Relaxed point defects in Hg2ZnSe3 (Cc)

Each is one defect in a periodic cell, named by the atoms that it adds and removes. Nearby atoms may have rearranged, and its site needn't be the most stable one. Unless it was free, the lattice is the bulk crystal's, which may come from another functional.

One interstitial Si atom (Hg24Se36SiZn12), relaxed in r2SCAN+rVV10 with the lattice free:
73
Lattice="0.0724 -12.6865 0.176 8.7024 18.8846 6.7203 4.0854 18.722 20.3323" pbc="T T T"
Hg 2.611 -3.446 3.149
Hg 1.185 -7.591 3.219
Zn 2.628 1.029 3.541
Si 3.314 4.88 3.905
Se 6.265 11.466 5.732
Se 2.598 -3.181 5.86
Se 2.621 0.767 5.956
Se 6.308 3.157 6.106
Se 6.551 7.156 6.101
Se 2.995 4.986 6.193
Hg 5.022 9.275 6.6
Hg 1.442 -5.375 6.766
Zn 1.429 -1.208 6.815
Hg 8.709 15.5 6.779
Hg 5.144 0.887 6.953
Zn 5.357 5.222 6.969
Se 7.682 11.59 8.872
Se 4.797 9.209 9.295
Se 5.23 5.342 9.387
Se 4.917 13.758 9.399
Se 8.582 15.512 9.419
Se 9.014 20.02 9.412
Zn 7.223 13.66 10.141
Hg 3.745 3.341 10.215
Zn 3.815 7.172 10.174
Hg 7.22 9.097 10.179
Hg 3.754 11.508 10.203
Hg 7.685 17.847 10.194
Se 3.98 7.062 12.639
Se 7.621 13.346 12.563
Se 7.631 9.452 12.794
Se 4.121 11.376 12.829
Se 7.781 17.738 12.841
Se 3.935 3.167 12.878
Hg 6.389 15.56 13.506
Hg 2.779 0.886 13.58
Zn 6.457 11.45 13.595
Hg 9.979 21.701 13.602
Hg 6.427 7.224 13.712
Se 10.097 17.832 16.003
Se 10.249 25.998 15.98
Se 6.502 11.432 16.061
Se 6.549 15.309 16.147
Se 6.638 19.922 16.18
Se 9.948 21.931 16.22
Zn 5.284 13.358 16.928
Hg 5.614 17.623 16.931
Hg 9.116 15.524 16.959
Zn 8.971 19.816 16.95
Hg 5.193 9.345 17.121
Hg 8.712 24.154 17.274
Se 5.312 13.233 19.365
Se 8.958 19.812 19.43
Se 9.072 15.783 19.587
Se 5.547 17.532 19.589
Se 5.406 9.451 19.793
Se 9.083 24.409 19.831
Zn 7.884 17.793 20.316
Hg 11.441 28.075 20.342
Hg 7.957 22.132 20.352
Zn 11.451 24.05 20.368
Hg 4.513 7.081 20.514
Hg 7.322 14.251 21.064
Se 7.719 17.841 22.759
Se 11.878 24.047 22.816
Se 11.704 32.277 22.786
Se 11.41 27.927 23.008
Se 8.134 21.665 23.198
Se 8.363 25.425 23.421
Hg 10.067 30.242 23.434
Hg 10.886 21.875 23.835
Zn 10.676 25.775 24.009
Zn 12.651 30.291 26.896
